Relaxed structures: R3m InSe(0001) on Fmmm Cs2P3(111)

8 cells of InSe(0001) on 2 of Cs2P3(111), with [10-10] along [1-10]; the film is strained by +2.7% and −1.9% in the plane and −0.3% along its normal. The learned potential PET-MAD placed the film on the substrate, for up to three pairs of terminations. DFT then relaxed up to 6 Å on each side of the interface, with the rest of the substrate held and the rest of the film rigid, and the same atoms of each slab alone.

The interface (32 Cs, 48 In, 48 P and 48 Se atoms), relaxed in r2SCAN+rVV10:
176
Lattice="6.8602 0 0 -0.3927 16.4634 0 0 0 61.44" pbc="T T F"
Cs 3.482 2.453 6.858
Cs -0.145 10.684 6.858
P 0 1.278 7.007
P 3.234 9.509 7.007
Cs 5.48 6.579 7.251
Cs 1.854 14.811 7.251
P -0.024 3.247 7.836
P 2.003 7.982 7.849
P 3.21 11.478 7.836
P 5.237 16.213 7.849
P 4.328 0.212 9.494
P 5.599 3.701 9.539
P 0.702 8.443 9.494
P 1.972 11.933 9.539
Cs 2.172 5.139 10.263
Cs 5.406 13.371 10.263
P 4.324 2.178 10.361
P 0.697 10.41 10.361
Cs 0.839 0.955 10.512
Cs 4.072 9.187 10.512
Cs 0.36 7.944 13.119
Cs 3.594 16.175 13.119
P 3.72 6.709 13.243
P 0.093 14.94 13.243
Cs 5.878 3.72 13.356
Cs 2.252 11.951 13.356
P 2.448 5.161 14.015
P 5.682 13.393 14.015
P 0.486 0.426 14.134
P 3.72 8.658 14.134
P 1.177 5.589 15.691
P 4.411 13.82 15.691
P 6.075 0.853 15.81
P 2.448 9.085 15.81
Cs 2.645 2.295 16.47
Cs 5.878 10.527 16.47
P 1.177 7.538 16.583
P 4.411 15.769 16.583
Cs 4.537 6.303 16.706
Cs 0.91 14.534 16.706
Cs 0.753 5.094 19.348
Cs 3.986 13.326 19.348
P 4.112 3.859 19.471
P 0.486 12.091 19.471
Cs 6.271 0.87 19.584
Cs 2.645 9.102 19.584
P 2.841 2.312 20.243
P 6.075 10.544 20.243
P 4.112 5.809 20.363
P 0.486 14.04 20.363
P 1.57 2.739 21.919
P 4.804 10.971 21.919
P 2.841 6.236 22.038
P 6.075 14.467 22.038
Cs 6.271 7.677 22.698
Cs 2.645 15.909 22.698
P 1.57 4.688 22.811
P 4.804 12.92 22.811
Cs 4.929 3.454 22.934
Cs 1.303 11.685 22.934
Cs 1.232 2.25 25.602
Cs 4.34 10.41 25.561
P 4.598 1.023 25.673
P 0.852 9.192 25.742
Cs 6.327 14.5 25.802
Cs 3.021 6.233 25.893
P 2.948 15.92 26.468
P 4.614 2.963 26.613
P 6.448 7.663 26.602
P 0.831 11.178 26.565
P 5.141 8.173 28.247
P 6.345 11.686 28.169
P 1.673 16.363 28.151
P 3.297 3.392 28.267
Cs 2.786 13.065 28.974
Cs 5.491 0.592 29.12
P 2.084 1.823 29.086
P 5.137 10.155 29.066
Cs 6.55 4.851 29.18
Cs 1.647 8.975 29.258
Se 0.441 11.143 32.338
Se 4.079 0.859 32.431
Se 0.581 2.917 32.414
Se 3.996 4.978 32.373
Se 0.519 7.002 32.413
Se 3.9 9.073 32.401
Se 0.329 15.27 32.366
Se 3.822 13.198 32.473
In 6.235 9.086 33.645
In 6.408 0.817 33.691
In 2.921 2.918 33.655
In 6.29 4.936 33.705
In 2.855 7.006 33.687
In 2.724 11.092 33.689
In 6.187 13.181 33.666
In 2.628 15.249 33.692
In 6.232 9.07 36.449
In 6.434 0.833 36.47
In 2.951 2.896 36.454
In 6.328 4.954 36.479
In 2.852 7.006 36.469
In 2.756 11.124 36.468
In 6.138 13.181 36.459
In 2.653 15.24 36.473
Se 4.106 0.855 37.715
Se 0.627 2.913 37.715
Se 4.008 4.971 37.715
Se 0.529 7.029 37.715
Se 3.91 9.086 37.715
Se 0.431 11.144 37.715
Se 3.812 13.202 37.715
Se 0.333 15.26 37.715
Se 1.811 0.869 40.813
Se 5.192 2.927 40.813
Se 1.712 4.984 40.813
Se 5.093 7.042 40.813
Se 1.614 9.1 40.813
Se 4.995 11.158 40.813
Se 1.516 13.216 40.813
Se 4.897 15.274 40.813
In 4.131 0.849 42.074
In 0.652 2.907 42.074
In 4.033 4.965 42.074
In 0.554 7.023 42.074
In 3.935 9.081 42.074
In 0.455 11.139 42.074
In 3.836 13.197 42.074
In 0.357 15.255 42.074
In 4.138 0.837 44.861
In 0.659 2.895 44.861
In 4.04 4.953 44.861
In 0.561 7.011 44.861
In 3.942 9.069 44.861
In 0.463 11.127 44.861
In 3.844 13.184 44.861
In 0.364 15.242 44.861
Se 1.82 0.855 46.121
Se 5.201 2.913 46.121
Se 1.721 4.971 46.121
Se 5.102 7.029 46.121
Se 1.623 9.086 46.121
Se 5.004 11.144 46.121
Se 1.525 13.202 46.121
Se 4.906 15.26 46.121
Se 6.384 0.869 49.219
Se 2.905 2.927 49.219
Se 6.286 4.984 49.219
Se 2.807 7.042 49.219
Se 6.188 9.1 49.219
Se 2.708 11.158 49.219
Se 6.09 13.216 49.219
Se 2.61 15.274 49.219
In 1.844 0.849 50.48
In 5.225 2.907 50.48
In 1.746 4.965 50.48
In 5.127 7.023 50.48
In 1.648 9.081 50.48
In 5.029 11.139 50.48
In 1.55 13.197 50.48
In 4.931 15.255 50.48
In 1.847 0.846 53.275
In 5.229 2.904 53.275
In 1.749 4.962 53.275
In 5.13 7.02 53.275
In 1.651 9.078 53.275
In 5.032 11.136 53.275
In 1.553 13.194 53.275
In 4.934 15.252 53.275
Se 6.389 0.865 54.538
Se 2.91 2.923 54.538
Se 6.291 4.981 54.538
Se 2.811 7.038 54.538
Se 6.192 9.096 54.538
Se 2.713 11.154 54.538
Se 6.094 13.212 54.538
Se 2.615 15.27 54.538

The strained slab of R3m InSe(0001) alone (48 In and 48 Se atoms), relaxed in r2SCAN+rVV10:
96
Lattice="6.8602 0 0 -0.3927 16.4634 0 0 0 35.84" pbc="T T F"
Se 4.113 0.864 6.853
Se 0.633 2.922 6.852
Se 4.014 4.98 6.852
Se 0.535 7.037 6.852
Se 3.915 9.094 6.852
Se 0.437 11.151 6.853
Se 3.818 13.21 6.854
Se 0.339 15.269 6.854
In 6.432 0.846 8.115
In 2.952 2.903 8.115
In 6.333 4.961 8.115
In 2.853 7.019 8.115
In 6.234 9.076 8.115
In 2.756 11.133 8.116
In 6.138 13.191 8.115
In 2.658 15.251 8.116
In 6.426 0.849 10.909
In 2.947 2.908 10.909
In 6.327 4.965 10.909
In 2.849 7.023 10.909
In 6.229 9.081 10.909
In 2.75 11.139 10.909
In 6.131 13.197 10.909
In 2.651 15.255 10.909
Se 4.104 0.869 12.165
Se 0.625 2.927 12.165
Se 4.006 4.985 12.165
Se 0.527 7.043 12.165
Se 3.908 9.1 12.165
Se 0.429 11.158 12.165
Se 3.81 13.216 12.165
Se 0.331 15.274 12.165
Se 1.809 0.883 15.263
Se 5.19 2.941 15.263
Se 1.711 4.998 15.263
Se 5.092 7.056 15.263
Se 1.612 9.114 15.263
Se 4.993 11.172 15.263
Se 1.514 13.23 15.263
Se 4.895 15.288 15.263
In 4.129 0.863 16.524
In 0.65 2.921 16.524
In 4.031 4.979 16.524
In 0.552 7.037 16.524
In 3.933 9.095 16.524
In 0.453 11.153 16.524
In 3.835 13.211 16.524
In 0.355 15.269 16.524
In 4.136 0.851 19.311
In 0.657 2.909 19.311
In 4.038 4.967 19.311
In 0.559 7.025 19.311
In 3.94 9.082 19.311
In 0.461 11.14 19.311
In 3.842 13.198 19.311
In 0.362 15.256 19.311
Se 1.818 0.869 20.571
Se 5.199 2.927 20.571
Se 1.72 4.985 20.571
Se 5.101 7.043 20.571
Se 1.621 9.1 20.571
Se 5.002 11.158 20.571
Se 1.523 13.216 20.571
Se 4.904 15.274 20.571
Se 6.382 0.883 23.669
Se 2.903 2.941 23.669
Se 6.284 4.998 23.669
Se 2.805 7.056 23.669
Se 6.186 9.114 23.669
Se 2.707 11.172 23.669
Se 6.088 13.23 23.669
Se 2.609 15.288 23.669
In 1.842 0.863 24.93
In 5.223 2.921 24.93
In 1.744 4.979 24.93
In 5.125 7.037 24.93
In 1.646 9.095 24.93
In 5.027 11.153 24.93
In 1.548 13.211 24.93
In 4.929 15.269 24.93
In 1.845 0.86 27.725
In 5.227 2.918 27.725
In 1.747 4.976 27.725
In 5.128 7.034 27.725
In 1.649 9.092 27.725
In 5.03 11.15 27.725
In 1.551 13.208 27.725
In 4.932 15.266 27.725
Se 6.387 0.879 28.988
Se 2.908 2.937 28.988
Se 6.289 4.994 28.988
Se 2.809 7.052 28.988
Se 6.191 9.11 28.988
Se 2.711 11.168 28.988
Se 6.092 13.226 28.988
Se 2.613 15.284 28.988
